Relaxed surfaces of HfAs2 (Pnma)

Miller indices refer to the conventional cell with roughly a = 6.8 Å, b = 3.7 Å, c = 9.0 Å. A slab's termination, or an adsorbate's site, needn't be the most stable one. Unless it was free, the lattice is the bulk crystal's, which may come from another functional.

A (210) slab (40 As and 20 Hf atoms), relaxed in r2SCAN:
60
Lattice="8.9745 0 0 0 10.0459 0 0 0 26.0226" pbc="T T F"
As 0.362 2.402 7.674
As 4.125 7.425 7.674
As 5.914 2.588 7.769
As 7.547 7.611 7.769
Hf 7.582 0.363 7.859
As 8.627 4.809 7.928
Hf 5.879 5.386 7.859
As 4.835 9.832 7.928
As 3.144 4.751 8.218
As 1.343 9.774 8.218
Hf 2.959 1.948 8.623
Hf 1.528 6.971 8.623
Hf 7.599 3.083 9.992
Hf 5.863 8.106 9.992
As 4.11 0.13 10.425
As 7.623 0.292 10.422
As 0.377 5.152 10.425
As 5.839 5.315 10.422
As 4.929 2.581 10.457
As 8.533 7.603 10.457
As 1.338 2.43 10.736
As 3.15 7.453 10.736
Hf 3.067 4.649 10.994
Hf 1.42 9.672 10.994
Hf 5.933 0.78 12.535
Hf 7.528 5.803 12.535
As 7.653 2.998 12.838
As 5.809 8.021 12.838
As 4.119 2.852 12.909
As 0.368 7.875 12.909
As 8.606 0.286 13.114
As 4.856 5.309 13.114
As 3.166 0.14 13.185
As 1.321 5.163 13.185
Hf 1.446 2.358 13.487
Hf 3.041 7.381 13.487
Hf 5.907 3.512 15.029
Hf 7.554 8.535 15.029
As 5.825 0.708 15.287
As 7.637 5.731 15.287
As 0.441 0.558 15.565
As 3.136 2.846 15.6
As 8.597 3.009 15.597
As 4.046 5.581 15.565
As 1.352 7.869 15.6
As 4.865 8.032 15.597
Hf 3.112 0.055 16.031
Hf 1.375 5.078 16.031
Hf 7.446 1.19 17.399
Hf 6.015 6.213 17.399
As 5.83 3.41 17.805
As 7.632 8.433 17.805
As 0.347 3.352 18.095
As 4.14 8.375 18.095
Hf 3.095 2.775 18.163
Hf 1.392 7.798 18.163
As 1.427 0.551 18.253
As 4.849 0.737 18.348
As 3.06 5.574 18.253
As 8.613 5.759 18.348

A (001) slab (16 As and 8 Hf atoms), relaxed in r2SCAN with the first 12 atoms held:
24
Lattice="3.6965 0 0 0 6.8016 0 0 0 32.0004" pbc="T T F"
As 0.924 0.804 11.987
As 2.772 5.998 12.743
As 0.924 3.957 13.692
Hf 2.772 1.863 13.817
Hf 2.772 5.264 15.401
As 0.924 0.556 15.526
As 2.772 2.597 16.475
As 0.924 4.205 17.231
As 2.772 6.245 18.179
Hf 0.924 1.537 18.304
Hf 0.924 4.938 19.888
As 2.772 2.845 20.013
As 2.772 2.485 7.405
As 0.924 4.063 8.05
As 2.772 6.214 9.218
Hf 0.924 1.554 9.398
Hf 0.924 4.926 10.849
As 2.772 2.835 11.054
As 0.924 0.847 20.993
As 2.772 5.884 21.672
Hf 2.772 1.64 22.997
As 0.924 3.521 23.621
Hf 2.772 5.311 24.176
As 0.924 0.361 24.631

A (102) slab (24 As and 12 Hf atoms), relaxed in r2SCAN with the first 14 atoms held:
36
Lattice="3.6965 0 0 0 16.2969 0 0 0 25.9048" pbc="T T F"
As 0.924 5.043 10.914
As 2.772 7.269 11.246
As 0.924 9.028 11.5
As 2.772 11.253 11.832
As 2.772 15.102 12.174
As 2.772 2.376 12.487
Hf 0.924 13.07 12.881
Hf 2.772 5.193 13.06
Hf 0.924 0.484 13.431
Hf 2.772 8.904 13.61
As 0.924 3.302 14.004
As 0.924 6.872 14.317
As 0.924 10.721 14.659
As 2.772 12.946 14.991
As 0.924 3.228 7.488
As 2.772 1.505 7.586
As 2.772 5.58 8.208
As 2.772 9.409 8.462
As 2.772 13.242 8.495
Hf 0.924 7.352 9.144
Hf 2.772 15.939 9.537
Hf 0.924 11.009 9.675
Hf 2.772 3.275 9.777
As 0.924 13.849 10.112
As 0.924 1.306 10.608
As 0.924 14.688 15.22
As 2.772 0.602 15.514
As 2.772 8.173 16.428
Hf 0.924 2.245 16.65
Hf 0.924 6.038 16.846
Hf 2.772 11.007 16.829
As 2.772 4.194 17.225
Hf 2.772 14.71 17.333
As 0.924 12.579 18.016
As 0.924 8.555 18.075
As 0.924 0.172 18.296

A (101) slab (16 As and 8 Hf atoms), relaxed in r2SCAN:
24
Lattice="3.6965 0 0 0 11.2607 0 0 0 25.1442" pbc="T T F"
As 2.772 5.799 7.538
Hf 0.924 3.923 7.885
As 0.924 1.068 8.403
As 2.772 9.128 8.82
As 2.772 2.696 9.449
Hf 0.924 6.936 9.356
As 0.924 4.417 10.416
Hf 2.772 0.259 10.488
As 0.924 9.39 10.616
As 2.772 6.391 11.35
Hf 2.772 3.508 12.226
As 0.924 1.403 12.271
Hf 0.924 7.753 12.918
As 2.772 9.858 12.874
As 0.924 4.87 13.794
As 2.772 1.87 14.528
As 2.772 6.844 14.728
Hf 0.924 11.002 14.657
As 0.924 8.565 15.695
Hf 2.772 4.325 15.789
As 0.924 2.133 16.324
As 2.772 10.193 16.741
Hf 2.772 7.337 17.259
As 0.924 5.462 17.606
